Relaxed structures: FrLiCuPo2

In FrLiCuPo2, every Li atom was replaced by Na or Ag. Each began in the structure of FrLiCuPo2, and the atoms and the lattice relaxed within its symmetry.

FrLiCuPo2 (I-4m2), relaxed in PBEsol (our DFT code):
{"group": "I-4m2", "cell": {"a": 4.319, "c": 16.651}, "sites": [["Cu", "2c", 0, 0.5, 0.25], ["Fr", "2a", 0, 0, 0], ["Li", "2d", 0, 0.5, 0.75], ["Po", "4e", 0, 0, 0.3499]]}

FrLiCuPo2 (I-4m2), relaxed in r2SCAN+D3(BJ)-ATM+SOC (our DFT code):
{"group": "I-4m2", "cell": {"a": 4.506, "c": 15.907}, "sites": [["Cu", "2c", 0, 0.5, 0.25], ["Fr", "2a", 0, 0, 0], ["Li", "2d", 0, 0.5, 0.75], ["Po", "4e", 0, 0, 0.3494]]}

FrLiCuPo2 (I-4m2), relaxed in HSE06 (our DFT code):
{"group": "I-4m2", "cell": {"a": 4.395, "c": 17.035}, "sites": [["Cu", "2c", 0, 0.5, 0.25], ["Fr", "2a", 0, 0, 0], ["Li", "2d", 0, 0.5, 0.75], ["Po", "4e", 0, 0, 0.3484]]}

FrNaCuPo2 (I-4m2), relaxed in PBEsol (our DFT code):
{"group": "I-4m2", "cell": {"a": 5.031, "c": 13.033}, "sites": [["Cu", "2c", 0, 0.5, 0.25], ["Fr", "2a", 0, 0, 0], ["Na", "2d", 0, 0.5, 0.75], ["Po", "4e", 0, 0, 0.3627]]}

FrNaCuPo2 (I-4m2), relaxed in OFR2 (VASP):
{"group": "I-4m2", "cell": {"a": 5.007, "c": 13.175}, "sites": [["Cu", "2c", 0, 0.5, 0.25], ["Fr", "2a", 0, 0, 0], ["Na", "2d", 0, 0.5, 0.75], ["Po", "4e", 0, 0, 0.3614]]}

FrNaCuPo2 (I-4m2), relaxed in HSE06 (our DFT code):
{"group": "I-4m2", "cell": {"a": 5.159, "c": 13.058}, "sites": [["Cu", "2c", 0, 0.5, 0.25], ["Fr", "2a", 0, 0, 0], ["Na", "2d", 0, 0.5, 0.75], ["Po", "4e", 0, 0, 0.3637]]}

FrAgCuPo2 (I-4m2), relaxed in PBEsol (our DFT code):
{"group": "I-4m2", "cell": {"a": 4.35, "c": 16.857}, "sites": [["Ag", "2d", 0, 0.5, 0.75], ["Cu", "2c", 0, 0.5, 0.25], ["Fr", "2a", 0, 0, 0], ["Po", "4e", 0, 0, 0.3538]]}

FrAgCuPo2 (I-4m2), relaxed in OFR2 (VASP):
{"group": "I-4m2", "cell": {"a": 4.39, "c": 16.725}, "sites": [["Ag", "2d", 0, 0.5, 0.75], ["Cu", "2c", 0, 0.5, 0.25], ["Fr", "2a", 0, 0, 0], ["Po", "4e", 0, 0, 0.3535]]}

FrAgCuPo2 (I-4m2), relaxed in r2SCAN+D3(BJ)-ATM+SOC (our DFT code):
{"group": "I-4m2", "cell": {"a": 4.53, "c": 16.129}, "sites": [["Ag", "2d", 0, 0.5, 0.75], ["Cu", "2c", 0, 0.5, 0.25], ["Fr", "2a", 0, 0, 0], ["Po", "4e", 0, 0, 0.3551]]}

FrAgCuPo2 (I-4m2), relaxed in HSE06 (our DFT code):
{"group": "I-4m2", "cell": {"a": 4.461, "c": 17.113}, "sites": [["Ag", "2d", 0, 0.5, 0.75], ["Cu", "2c", 0, 0.5, 0.25], ["Fr", "2a", 0, 0, 0], ["Po", "4e", 0, 0, 0.3522]]}
